Relaxed surfaces of Sc6Rh7Ga16 (Fm-3m)

Miller indices refer to the conventional cell with roughly a = 12.5 Å. A slab's termination, or an adsorbate's site, needn't be the most stable one. Unless it was free, the lattice is the bulk crystal's, which may come from another functional.

A (110) slab with Ga12Sc4 beyond the crystal's formula (Ga44Rh14Sc16), relaxed in r2SCAN:
74
Lattice="8.7129 0 0 0 12.3219 0 0 0 24.7328" pbc="T T F"
Ga 0.204 4.354 7.401
Ga 0.204 7.967 7.401
Ga 2.442 3.092 7.643
Ga 2.442 9.23 7.643
Sc 2.536 0 7.869
Sc 6.716 0 7.927
Ga 0.243 1.631 7.884
Ga 4.691 4.572 7.881
Ga 4.691 7.749 7.881
Ga 0.243 10.691 7.884
Sc 2.26 6.161 8.072
Ga 4.66 1.872 8.169
Rh 6.901 3.105 8.208
Rh 6.901 9.217 8.208
Ga 4.66 10.45 8.169
Sc 7.084 6.161 8.448
Rh 4.285 0 10.03
Ga 2.8 4.163 10.078
Ga 2.8 8.159 10.078
Rh 8.66 0 10.195
Ga 6.542 1.536 10.237
Sc 8.707 3.528 10.242
Ga 5.946 4.252 10.218
Ga 5.946 8.07 10.218
Sc 8.707 8.794 10.242
Ga 6.542 10.786 10.237
Ga 2.13 1.488 10.258
Rh 4.311 6.161 10.29
Ga 2.13 10.834 10.258
Ga 4.358 1.861 11.775
Sc 1.805 6.161 11.829
Ga 4.358 10.461 11.775
Sc 6.779 6.161 12.088
Ga 0.038 1.508 12.321
Ga 0.038 10.814 12.321
Rh 2.178 3.08 12.366
Rh 6.535 3.08 12.366
Ga 4.319 4.653 12.412
Ga 4.319 7.668 12.412
Rh 2.178 9.241 12.366
Rh 6.535 9.241 12.366
Sc 6.29 0 12.645
Sc 2.551 0 12.904
Ga 8.711 4.3 12.958
Ga 8.711 8.022 12.958
Rh 0.045 0 14.442
Ga 7.124 1.909 14.515
Sc 4.362 2.633 14.491
Ga 6.527 4.625 14.496
Ga 2.227 4.673 14.475
Rh 4.409 6.161 14.538
Ga 2.227 7.649 14.475
Ga 6.527 7.697 14.496
Sc 4.362 9.689 14.491
Ga 7.124 10.413 14.515
Ga 1.557 1.998 14.655
Rh 0.071 6.161 14.703
Ga 1.557 10.324 14.655
Sc 5.985 0 16.285
Rh 6.168 3.056 16.525
Rh 6.168 9.266 16.525
Ga 8.41 4.289 16.564
Ga 8.41 8.033 16.564
Sc 2.096 0 16.661
Ga 4.113 4.53 16.849
Sc 6.354 6.161 16.806
Ga 4.113 7.792 16.849
Ga 8.379 1.589 16.852
Sc 1.82 6.161 16.864
Ga 8.379 10.733 16.852
Ga 1.914 3.069 17.09
Ga 1.914 9.253 17.09
Ga 4.152 1.806 17.332
Ga 4.152 10.515 17.332

A (110) slab with Ga10Rh2Sc4 beyond the crystal's formula (Ga42Rh16Sc16), relaxed in r2SCAN:
74
Lattice="8.7129 0 0 0 12.3219 0 0 0 24.7328" pbc="T T F"
Ga 0.072 4.375 7.354
Ga 0.178 8.085 7.363
Ga 2.304 3.084 7.709
Ga 0.112 1.562 7.849
Ga 0.145 10.738 7.774
Sc 2.475 0.04 7.88
Ga 4.59 4.58 7.89
Ga 4.468 7.857 7.919
Sc 6.544 12.289 7.899
Sc 2.145 6.116 8.116
Rh 2.218 9.315 8.128
Ga 4.573 1.895 8.215
Rh 6.817 3.103 8.178
Rh 6.78 9.249 8.185
Ga 4.483 10.447 8.241
Sc 6.905 6.244 8.266
Rh 4.319 0.049 10.116
Ga 2.776 4.191 10.111
Ga 2.828 8.111 10.15
Sc 0.008 8.842 10.113
Rh 8.694 0.023 10.21
Ga 2.148 1.518 10.247
Ga 6.552 1.531 10.228
Sc 8.703 3.521 10.172
Ga 5.943 4.249 10.192
Ga 5.949 8.061 10.205
Ga 2.179 10.819 10.224
Ga 6.529 10.792 10.236
Rh 4.331 6.131 10.387
Ga 4.361 1.88 11.836
Sc 1.88 6.169 11.949
Ga 4.354 10.458 11.85
Sc 6.787 6.165 12.069
Ga 0.014 1.551 12.279
Ga 0.011 10.778 12.273
Rh 2.178 3.08 12.366
Rh 6.535 3.08 12.366
Rh 2.178 9.241 12.366
Rh 6.535 9.241 12.366
Ga 4.343 4.61 12.454
Ga 4.345 7.704 12.46
Sc 6.282 12.317 12.664
Sc 2.476 12.313 12.783
Ga 8.709 4.281 12.897
Ga 0.002 8.025 12.883
Rh 0.025 0.03 14.346
Ga 7.126 1.912 14.541
Ga 2.208 4.643 14.485
Ga 6.517 4.63 14.505
Rh 4.376 6.138 14.523
Ga 2.177 7.664 14.509
Ga 6.54 7.691 14.496
Ga 7.121 10.422 14.528
Ga 1.58 1.97 14.621
Sc 4.366 2.64 14.561
Rh 0.038 6.112 14.617
Sc 4.349 9.641 14.62
Ga 1.528 10.372 14.583
Ga 8.496 4.266 16.518
Ga 8.586 8.035 16.492
Rh 6.29 9.233 16.548
Sc 6.165 12.238 16.467
Sc 2.211 0.045 16.617
Rh 6.252 3.058 16.555
Rh 2.138 9.168 16.605
Ga 8.48 1.581 16.843
Sc 6.526 6.193 16.833
Ga 8.602 10.626 16.814
Ga 4.244 4.599 16.884
Sc 1.882 6.121 16.853
Ga 2.052 3.077 17.024
Ga 4.211 7.745 16.959
Ga 4.284 1.786 17.379
Ga 4.179 10.398 17.369

A (110) slab with Ga8Rh4Sc4 beyond the crystal's formula (Ga40Rh18Sc16), relaxed in r2SCAN:
74
Lattice="8.7129 0 0 0 12.3219 0 0 0 24.7328" pbc="T T F"
Ga 0 4.179 7.351
Ga 0 8.143 7.351
Sc 2.41 0 7.883
Sc 6.303 0 7.883
Ga 0 1.437 7.853
Ga 4.356 4.486 7.921
Ga 4.356 7.836 7.921
Ga 0 10.885 7.853
Sc 1.979 6.161 8.137
Sc 6.734 6.161 8.137
Rh 2.055 2.957 8.156
Rh 6.658 2.957 8.156
Rh 2.055 9.365 8.156
Rh 6.658 9.365 8.156
Ga 4.356 1.914 8.305
Ga 4.356 10.408 8.305
Sc 0 3.403 10.077
Ga 2.742 4.248 10.14
Ga 5.97 4.248 10.14
Ga 2.742 8.074 10.14
Ga 5.97 8.074 10.14
Sc 0 8.919 10.077
Rh 4.356 0 10.169
Ga 2.181 1.491 10.263
Ga 6.532 1.491 10.263
Rh 4.356 6.161 10.34
Ga 2.181 10.831 10.263
Ga 6.532 10.831 10.263
Rh 0 0 10.411
Ga 4.356 1.86 11.913
Ga 4.356 10.462 11.913
Sc 1.914 6.161 11.993
Sc 6.799 6.161 11.993
Ga 0 1.591 12.368
Rh 2.178 3.08 12.366
Rh 6.535 3.08 12.366
Ga 4.356 4.569 12.365
Ga 4.356 7.752 12.365
Rh 2.178 9.241 12.366
Rh 6.535 9.241 12.366
Ga 0 10.73 12.368
Sc 2.443 0 12.74
Sc 6.27 0 12.74
Ga 0 4.301 12.82
Ga 0 8.021 12.82
Rh 4.356 6.161 14.322
Rh 0 0 14.393
Ga 2.176 4.67 14.47
Ga 6.537 4.67 14.47
Ga 2.176 7.652 14.47
Ga 6.537 7.652 14.47
Ga 1.614 1.913 14.593
Ga 7.099 1.913 14.593
Rh 0 6.161 14.564
Ga 1.614 10.409 14.593
Ga 7.099 10.409 14.593
Sc 4.356 2.758 14.656
Sc 4.356 9.564 14.656
Ga 0 4.247 16.428
Ga 0 8.074 16.428
Sc 2.377 0 16.596
Sc 6.335 0 16.596
Rh 2.302 3.204 16.577
Rh 6.411 3.204 16.577
Rh 2.302 9.118 16.577
Rh 6.411 9.118 16.577
Ga 0 1.675 16.812
Ga 0 10.647 16.812
Ga 4.356 4.724 16.88
Sc 1.946 6.161 16.85
Sc 6.766 6.161 16.85
Ga 4.356 7.598 16.88
Ga 4.356 1.982 17.382
Ga 4.356 10.34 17.382

A (110) slab with Ga8Rh6Sc2 beyond the crystal's formula (Ga40Rh20Sc14), relaxed in r2SCAN:
74
Lattice="8.7129 0 0 0 12.3219 0 0 0 24.7328" pbc="T T F"
Ga 8.237 4.501 7.537
Ga 8.237 7.821 7.537
Sc 6.105 0 7.897
Ga 8.452 1.725 7.887
Ga 8.452 10.597 7.887
Sc 1.97 0 7.971
Ga 4.345 4.804 8.01
Ga 4.345 7.518 8.01
Rh 6.294 3.049 8.135
Rh 6.294 9.272 8.135
Ga 3.991 2.035 8.16
Rh 1.736 3.332 8.155
Rh 1.736 8.99 8.155
Ga 3.991 10.287 8.16
Sc 1.714 6.161 8.332
Rh 6.925 6.161 8.892
Rh 4.351 0 9.953
Rh 0.093 0 10.107
Ga 6.574 1.532 10.195
Ga 2.119 1.661 10.16
Sc 8.651 3.722 10.196
Ga 5.847 4.234 10.2
Ga 2.744 4.275 10.214
Ga 2.744 8.047 10.214
Ga 5.847 8.088 10.2
Sc 8.651 8.6 10.196
Ga 2.119 10.66 10.16
Ga 6.574 10.79 10.195
Rh 4.297 6.161 10.582
Ga 4.346 1.826 11.772
Ga 4.346 10.496 11.772
Sc 6.876 6.161 11.934
Ga 8.677 1.597 12.158
Sc 2.008 6.161 12.224
Ga 8.677 10.725 12.158
Rh 2.178 3.08 12.366
Rh 6.535 3.08 12.366
Rh 2.178 9.241 12.366
Rh 6.535 9.241 12.366
Sc 2.349 0 12.509
Ga 4.392 4.564 12.575
Ga 4.392 7.758 12.575
Sc 6.193 0 12.799
Ga 0.01 4.335 12.961
Ga 0.01 7.987 12.961
Rh 0.06 0 14.15
Ga 1.613 1.886 14.519
Ga 7.222 1.927 14.533
Sc 4.418 2.439 14.536
Ga 6.495 4.629 14.538
Ga 6.495 7.693 14.538
Sc 4.418 9.883 14.536
Ga 1.613 10.436 14.519
Ga 7.222 10.395 14.533
Ga 2.238 4.5 14.573
Rh 4.263 6.161 14.626
Ga 2.238 7.822 14.573
Rh 0.005 6.161 14.78
Rh 6.144 0 15.841
Sc 2.642 0 16.4
Rh 2.621 2.829 16.578
Rh 6.775 3.111 16.598
Ga 0.365 4.126 16.573
Ga 0.365 8.196 16.573
Rh 6.775 9.21 16.598
Rh 2.621 9.493 16.578
Ga 0.011 1.357 16.723
Ga 0.011 10.965 16.723
Ga 4.617 4.436 16.846
Sc 2.387 6.161 16.762
Sc 6.965 6.161 16.836
Ga 4.617 7.886 16.846
Ga 4.832 1.66 17.195
Ga 4.832 10.662 17.195

A (110) slab with Ga28Rh6Sc8 beyond the crystal's formula (Ga44Rh13Sc14), relaxed in r2SCAN:
71
Lattice="8.7129 0 0 0 12.3219 0 0 0 23.6129" pbc="T T F"
Ga 2.339 1.458 7.025
Ga 6.373 1.458 7.025
Ga 2.339 10.864 7.025
Ga 6.373 10.864 7.025
Ga 2.912 3.985 7.325
Ga 5.801 3.985 7.325
Ga 2.912 8.337 7.325
Ga 5.801 8.337 7.325
Ga 4.356 6.161 7.37
Sc 0 3.04 7.528
Sc 0 9.282 7.528
Ga 0 0 7.565
Rh 4.356 0 7.587
Ga 4.356 2.12 8.832
Ga 4.356 10.202 8.832
Sc 1.993 6.161 9.19
Sc 6.72 6.161 9.19
Sc 2.412 0 9.642
Sc 6.301 0 9.642
Rh 2.204 3.132 9.718
Rh 6.509 3.132 9.718
Rh 2.204 9.19 9.718
Rh 6.509 9.19 9.718
Ga 4.356 4.636 9.759
Ga 4.356 7.686 9.759
Ga 0 1.671 9.874
Ga 0 10.651 9.874
Ga 0 4.41 9.952
Ga 0 7.912 9.952
Rh 0 0 11.806
Ga 1.843 1.729 11.806
Ga 6.87 1.729 11.806
Sc 4.356 2.673 11.806
Ga 2.123 4.661 11.806
Ga 6.589 4.661 11.806
Rh 0 6.161 11.806
Rh 4.356 6.161 11.806
Ga 2.123 7.661 11.806
Ga 6.589 7.661 11.806
Sc 4.356 9.649 11.806
Ga 1.843 10.593 11.806
Ga 6.87 10.593 11.806
Ga 0 1.671 13.739
Ga 0 4.41 13.66
Ga 0 7.912 13.66
Ga 0 10.651 13.739
Rh 2.204 3.132 13.894
Rh 6.509 3.132 13.894
Ga 4.356 4.636 13.854
Ga 4.356 7.686 13.854
Rh 2.204 9.19 13.894
Rh 6.509 9.19 13.894
Sc 2.412 0 13.971
Sc 6.301 0 13.971
Sc 1.993 6.161 14.423
Sc 6.72 6.161 14.423
Ga 4.356 2.12 14.781
Ga 4.356 10.202 14.781
Ga 0 0 16.048
Rh 4.356 0 16.026
Sc 0 3.04 16.085
Sc 0 9.282 16.085
Ga 4.356 6.161 16.243
Ga 2.912 3.985 16.288
Ga 5.801 3.985 16.288
Ga 2.912 8.337 16.288
Ga 5.801 8.337 16.288
Ga 2.339 1.458 16.588
Ga 6.373 1.458 16.588
Ga 2.339 10.864 16.588
Ga 6.373 10.864 16.588

A (110) slab with Ga30Rh5Sc10 beyond the crystal's formula (Ga46Rh12Sc16), relaxed in r2SCAN:
74
Lattice="8.7129 0 0 0 12.3219 0 0 0 24.7328" pbc="T T F"
Ga 0.195 4.416 7.431
Ga 0.102 8.017 7.377
Ga 2.357 3.128 7.575
Ga 6.706 3.134 7.691
Ga 2.381 9.246 7.671
Sc 6.664 0.07 7.933
Ga 4.51 4.75 7.943
Ga 4.63 7.788 7.88
Ga 0.179 10.696 7.88
Sc 2.466 12.285 7.864
Ga 0.233 1.635 8.02
Sc 2.117 6.237 8.125
Rh 6.838 9.266 8.201
Ga 4.622 10.486 8.172
Ga 4.506 1.918 8.307
Sc 7.021 6.13 8.379
Rh 4.301 0.033 10.021
Ga 2.806 4.148 10.075
Ga 5.978 4.204 10.142
Ga 2.827 8.175 10.1
Rh 8.654 0.114 10.15
Sc 0.014 3.588 10.222
Ga 5.919 8.099 10.194
Sc 8.708 8.771 10.243
Ga 2.146 1.495 10.29
Ga 6.527 1.546 10.3
Rh 4.324 6.142 10.291
Ga 6.557 10.826 10.258
Ga 2.112 10.863 10.28
Sc 1.831 6.167 11.827
Ga 4.362 10.478 11.777
Ga 4.352 1.821 11.87
Sc 6.808 6.161 11.981
Ga 0.015 1.542 12.335
Ga 0.017 10.841 12.292
Rh 2.178 3.08 12.366
Rh 6.535 3.08 12.366
Ga 4.341 4.618 12.398
Ga 4.34 7.642 12.441
Rh 2.178 9.241 12.366
Rh 6.535 9.241 12.366
Sc 6.262 0 12.752
Ga 0.005 4.34 12.863
Sc 2.525 12.316 12.906
Ga 8.707 8.005 12.956
Rh 0.032 0.019 14.442
Ga 6.542 4.615 14.433
Ga 2.211 4.666 14.443
Sc 4.343 2.572 14.511
Ga 2.245 7.62 14.453
Ga 6.512 7.657 14.475
Sc 4.361 9.712 14.49
Ga 7.151 10.384 14.539
Ga 7.092 1.957 14.59
Rh 4.416 6.047 14.583
Ga 1.53 10.308 14.633
Ga 1.551 2.013 14.658
Rh 0.056 6.128 14.712
Sc 6.049 0.031 16.354
Ga 8.563 4.243 16.425
Rh 6.232 9.217 16.532
Ga 8.447 7.997 16.561
Sc 2.24 12.246 16.608
Ga 4.123 4.526 16.712
Ga 8.559 1.411 16.789
Sc 6.405 6.091 16.8
Sc 1.891 6.198 16.869
Ga 4.178 7.787 16.853
Ga 8.439 10.695 16.852
Ga 6.363 3.027 17.042
Ga 1.975 9.237 17.062
Ga 2 3.033 17.158
Ga 4.162 1.745 17.302
Ga 4.254 10.466 17.356

A (110) slab with Ga24Rh8Sc4 beyond the crystal's formula (Ga56Rh22Sc16), relaxed in r2SCAN:
94
Lattice="8.7129 0 0 0 12.3219 0 0 0 27.9693" pbc="T T F"
Ga 3.024 4.004 7.369
Ga 5.689 4.004 7.369
Ga 3.024 8.318 7.369
Ga 5.689 8.318 7.369
Ga 1.664 1.826 7.536
Ga 7.049 1.826 7.536
Ga 1.664 10.496 7.536
Ga 7.049 10.496 7.536
Rh 4.356 6.161 7.683
Rh 0 0 7.869
Ga 4.356 1.882 8.812
Ga 4.356 10.439 8.812
Sc 2.036 6.161 9.303
Sc 6.677 6.161 9.303
Rh 2.221 3.202 9.737
Rh 6.492 3.202 9.737
Rh 2.221 9.12 9.737
Rh 6.492 9.12 9.737
Ga 0 1.654 9.78
Ga 4.356 4.649 9.767
Ga 4.356 7.673 9.767
Ga 0 10.668 9.78
Sc 2.5 0 9.869
Sc 6.213 0 9.869
Ga 0 4.295 9.983
Ga 0 8.027 9.983
Sc 4.356 2.554 11.662
Rh 0 6.161 11.749
Sc 4.356 9.768 11.662
Ga 1.673 1.885 11.815
Ga 7.04 1.885 11.815
Ga 2.182 4.661 11.846
Ga 6.531 4.661 11.846
Ga 2.182 7.661 11.846
Ga 6.531 7.661 11.846
Ga 1.673 10.437 11.815
Ga 7.04 10.437 11.815
Rh 0 0 11.922
Rh 4.356 6.161 11.953
Ga 0 4.28 13.499
Ga 0 8.042 13.499
Sc 2.444 0 13.675
Sc 6.269 0 13.675
Ga 0 1.597 14.017
Rh 2.178 3.08 13.985
Rh 6.535 3.08 13.985
Ga 4.356 4.564 13.952
Ga 4.356 7.757 13.952
Rh 2.178 9.241 13.985
Rh 6.535 9.241 13.985
Ga 0 10.725 14.017
Sc 1.912 6.161 14.294
Sc 6.801 6.161 14.294
Ga 4.356 1.881 14.47
Ga 4.356 10.441 14.47
Rh 0 0 16.017
Rh 4.356 6.161 16.047
Ga 2.174 1.5 16.123
Ga 6.539 1.5 16.123
Ga 2.174 10.822 16.123
Ga 6.539 10.822 16.123
Rh 4.356 0 16.221
Ga 2.684 4.276 16.155
Ga 6.029 4.276 16.155
Ga 2.684 8.046 16.155
Ga 6.029 8.046 16.155
Sc 0 3.607 16.307
Sc 0 8.715 16.307
Ga 4.356 1.866 17.986
Ga 4.356 10.456 17.986
Sc 1.857 6.161 18.101
Sc 6.856 6.161 18.101
Ga 0 1.512 18.202
Rh 2.136 2.959 18.233
Rh 6.577 2.959 18.233
Ga 4.356 4.507 18.19
Ga 4.356 7.815 18.19
Rh 2.136 9.363 18.233
Rh 6.577 9.363 18.233
Ga 0 10.81 18.202
Sc 2.32 0 18.667
Sc 6.393 0 18.667
Ga 0 4.278 19.157
Ga 0 8.043 19.157
Rh 4.356 6.161 20.1
Rh 0 0 20.287
Ga 2.692 4.335 20.434
Ga 6.021 4.335 20.434
Ga 2.692 7.987 20.434
Ga 6.021 7.987 20.434
Ga 1.333 2.157 20.6
Ga 7.38 2.157 20.6
Ga 1.333 10.165 20.6
Ga 7.38 10.165 20.6

A (110) slab with Ga38Rh13Sc2 beyond the crystal's formula (Ga86Rh34Sc20), relaxed in r2SCAN:
140
Lattice="12.3219 0 0 0 17.4257 0 0 0 26.8494" pbc="T T F"
Ga 8.246 0 7.948
Ga 4.087 8.713 7.897
Ga 8.266 8.713 7.925
Ga 10.281 1.413 8.992
Ga 2.144 1.473 8.959
Ga 7.757 2.393 9.038
Ga 4.574 6.283 9.013
Ga 7.723 6.289 9.004
Ga 2.101 7.296 9.023
Ga 10.227 7.285 9.028
Ga 2.101 10.129 9.023
Ga 10.227 10.141 9.028
Ga 4.574 11.143 9.013
Ga 7.723 11.137 9.004
Ga 7.757 15.033 9.038
Ga 2.144 15.952 8.959
Ga 10.281 16.013 8.992
Ga 4.587 2.309 9.071
Ga 4.587 15.117 9.071
Rh 0.115 0 9.19
Rh 6.169 8.713 9.227
Rh 6.143 0 9.325
Rh 0.001 8.713 9.266
Rh 6.158 4.321 9.474
Rh 6.158 13.105 9.474
Ga 4.148 0 10.705
Ga 8.22 0 10.682
Ga 4.136 8.713 10.671
Ga 8.187 8.713 10.687
Sc 0.008 2.328 10.89
Sc 0.002 6.413 10.915
Sc 0.002 11.013 10.915
Sc 0.008 15.098 10.89
Ga 1.502 0 11.328
Ga 10.859 0 11.317
Rh 9.371 2.168 11.317
Ga 4.435 4.32 11.257
Ga 7.871 4.35 11.267
Rh 2.995 6.539 11.341
Rh 9.325 6.534 11.339
Rh 2.995 10.887 11.341
Rh 9.325 10.892 11.339
Ga 4.435 13.105 11.257
Ga 7.871 13.076 11.267
Rh 9.371 15.257 11.317
Rh 2.924 2.144 11.369
Sc 6.157 6.849 11.439
Ga 1.531 8.713 11.373
Ga 10.789 8.713 11.374
Sc 6.157 10.576 11.439
Rh 2.924 15.282 11.369
Sc 6.186 1.866 11.483
Ga 1.808 4.364 11.51
Ga 10.51 4.364 11.524
Ga 1.808 13.061 11.51
Ga 10.51 13.061 11.524
Sc 6.186 15.56 11.483
Rh 0 0 13.425
Sc 3.423 0 13.437
Sc 8.899 0 13.412
Ga 1.442 2.248 13.443
Ga 10.88 2.248 13.406
Ga 4.259 2.679 13.427
Ga 8.063 2.679 13.423
Rh 6.161 4.305 13.425
Rh 0 4.401 13.425
Ga 4.309 5.997 13.421
Ga 8.012 5.997 13.429
Ga 1.496 6.503 13.426
Ga 10.826 6.503 13.424
Rh 0 8.713 13.425
Sc 3.553 8.713 13.417
Sc 8.769 8.713 13.433
Ga 1.496 10.922 13.426
Ga 10.826 10.922 13.424
Ga 4.309 11.429 13.421
Ga 8.012 11.429 13.429
Rh 0 13.025 13.425
Rh 6.161 13.121 13.425
Ga 4.259 14.747 13.427
Ga 8.063 14.747 13.423
Ga 1.442 15.178 13.443
Ga 10.88 15.178 13.406
Ga 1.812 4.364 15.326
Ga 10.514 4.364 15.339
Ga 1.812 13.061 15.326
Ga 10.514 13.061 15.339
Sc 6.136 1.866 15.366
Sc 6.165 6.849 15.411
Sc 6.165 10.576 15.411
Sc 6.136 15.56 15.366
Ga 1.463 0 15.533
Ga 10.82 0 15.521
Rh 9.398 2.144 15.48
Rh 2.951 2.168 15.533
Rh 2.997 6.534 15.51
Rh 9.327 6.539 15.508
Ga 1.532 8.713 15.475
Ga 10.791 8.713 15.476
Rh 2.997 10.892 15.51
Rh 9.327 10.887 15.508
Rh 2.951 15.257 15.533
Rh 9.398 15.282 15.48
Ga 4.451 4.35 15.582
Ga 7.886 4.32 15.592
Ga 4.451 13.076 15.582
Ga 7.886 13.105 15.592
Sc 12.32 6.413 15.934
Sc 12.32 11.013 15.934
Sc 12.314 2.328 15.959
Sc 12.314 15.098 15.959
Ga 8.174 0 16.144
Ga 4.102 0 16.167
Ga 4.135 8.713 16.162
Ga 8.186 8.713 16.178
Rh 6.164 4.321 17.376
Rh 6.164 13.105 17.376
Rh 6.179 0 17.524
Rh -0.001 8.713 17.584
Rh 6.153 8.713 17.623
Rh 12.207 0 17.659
Ga 7.735 2.309 17.779
Ga 4.565 2.393 17.811
Ga 4.599 6.289 17.845
Ga 7.748 6.283 17.836
Ga 2.095 7.285 17.821
Ga 10.221 7.296 17.826
Ga 2.095 10.141 17.821
Ga 10.221 10.129 17.826
Ga 4.599 11.137 17.845
Ga 7.748 11.143 17.836
Ga 4.565 15.033 17.811
Ga 7.735 15.117 17.779
Ga 2.04 1.413 17.857
Ga 10.177 1.473 17.89
Ga 2.04 16.013 17.857
Ga 10.177 15.952 17.89
Ga 4.076 0 18.901
Ga 4.056 8.713 18.924
Ga 8.235 8.713 18.952

A (110) slab with Ga42Rh13Sc2 beyond the crystal's formula (Ga90Rh34Sc20), relaxed in r2SCAN:
144
Lattice="12.3219 0 0 0 17.4257 0 0 0 28.018" pbc="T T F"
Ga 10.844 8.713 7.58
Ga 8.275 8.713 8.317
Ga 4.083 0 8.486
Ga 8.253 0 8.491
Ga 4.111 8.713 8.477
Ga 2.106 1.42 9.603
Ga 10.228 1.422 9.607
Ga 4.59 2.419 9.601
Ga 7.734 2.409 9.604
Ga 4.581 6.322 9.636
Ga 7.687 6.371 9.627
Ga 2.091 7.33 9.57
Ga 2.091 10.096 9.57
Ga 4.581 11.103 9.636
Ga 7.687 11.055 9.627
Ga 4.59 15.006 9.601
Ga 7.734 15.016 9.604
Ga 2.106 16.006 9.603
Ga 10.228 16.004 9.607
Ga 10.184 7.16 9.656
Rh 12.265 8.713 9.696
Ga 10.184 10.266 9.656
Rh 0.005 0 9.84
Rh 6.165 0 9.815
Rh 6.215 8.713 9.775
Rh 6.162 4.371 10.076
Rh 6.162 13.055 10.076
Ga 4.134 0 11.261
Ga 8.192 0 11.267
Ga 4.156 8.713 11.263
Ga 8.176 8.713 11.309
Sc 0.003 2.298 11.494
Sc 0.02 6.397 11.468
Sc 0.02 11.029 11.468
Sc 0.003 15.128 11.494
Rh 2.986 2.174 11.921
Rh 9.338 2.18 11.915
Ga 4.448 4.364 11.86
Ga 7.882 4.374 11.861
Rh 2.934 6.539 11.884
Ga 1.494 8.713 11.905
Ga 10.825 8.713 11.901
Rh 2.934 10.887 11.884
Ga 4.448 13.062 11.86
Ga 7.882 13.052 11.861
Rh 9.338 15.246 11.915
Rh 2.986 15.251 11.921
Ga 1.528 0 11.954
Ga 10.796 0 11.953
Sc 6.163 1.849 12.04
Rh 9.378 6.536 11.958
Rh 9.378 10.889 11.958
Sc 6.163 15.577 12.04
Ga 1.809 4.343 12.118
Ga 10.523 4.35 12.103
Sc 6.173 6.882 12.079
Sc 6.173 10.544 12.079
Ga 1.809 13.083 12.118
Ga 10.523 13.075 12.103
Rh 0 0 14.009
Sc 3.541 0 14.008
Sc 8.781 0 14.01
Ga 1.491 2.209 14.012
Ga 10.83 2.209 14.006
Ga 4.303 2.703 14.01
Ga 8.018 2.703 14.008
Rh 0 4.321 14.009
Rh 6.161 4.398 14.009
Ga 4.261 6.03 13.983
Ga 8.061 6.03 14.035
Ga 1.451 6.471 13.997
Ga 10.871 6.471 14.021
Rh 0 8.713 14.009
Sc 3.453 8.713 14.006
Sc 8.869 8.713 14.012
Ga 1.451 10.955 13.997
Ga 10.871 10.955 14.021
Ga 4.261 11.396 13.983
Ga 8.061 11.396 14.035
Rh 6.161 13.028 14.009
Rh 0 13.105 14.009
Ga 4.303 14.723 14.01
Ga 8.018 14.723 14.008
Ga 1.491 15.217 14.012
Ga 10.83 15.217 14.006
Ga 10.513 4.343 15.9
Ga 1.798 4.35 15.915
Sc 6.149 6.882 15.939
Sc 6.149 10.544 15.939
Ga 1.798 13.075 15.915
Ga 10.513 13.083 15.9
Sc 6.159 1.849 15.978
Sc 6.159 15.577 15.978
Ga 1.525 0 16.065
Ga 10.794 0 16.064
Rh 2.984 2.18 16.103
Rh 9.336 2.174 16.097
Rh 2.944 6.536 16.06
Rh 9.388 6.539 16.134
Ga 1.497 8.713 16.117
Ga 10.827 8.713 16.113
Rh 2.944 10.889 16.06
Rh 9.388 10.887 16.134
Rh 2.984 15.246 16.103
Rh 9.336 15.251 16.097
Ga 4.44 4.374 16.157
Ga 7.874 4.364 16.158
Ga 4.44 13.052 16.157
Ga 7.874 13.062 16.158
Sc 12.318 2.298 16.524
Sc 12.318 15.128 16.524
Sc 12.302 6.397 16.55
Sc 12.302 11.029 16.55
Ga 4.146 8.713 16.709
Ga 4.13 0 16.751
Ga 8.187 0 16.757
Ga 8.166 8.713 16.755
Rh 6.16 4.371 17.942
Rh 6.16 13.055 17.942
Rh 6.157 0 18.203
Rh 12.316 0 18.178
Rh 6.107 8.713 18.243
Rh 0.057 8.713 18.322
Ga 2.094 1.422 18.411
Ga 10.216 1.42 18.415
Ga 4.588 2.409 18.414
Ga 7.732 2.419 18.417
Ga 7.741 6.322 18.382
Ga 4.635 6.371 18.391
Ga 2.138 7.16 18.362
Ga 10.231 7.33 18.448
Ga 10.231 10.096 18.448
Ga 2.138 10.266 18.362
Ga 4.635 11.055 18.391
Ga 7.741 11.103 18.382
Ga 4.588 15.016 18.414
Ga 7.732 15.006 18.417
Ga 2.094 16.004 18.411
Ga 10.216 16.006 18.415
Ga 4.069 0 19.527
Ga 8.239 0 19.532
Ga 8.211 8.713 19.541
Ga 4.047 8.713 19.701
Ga 1.478 8.713 20.438
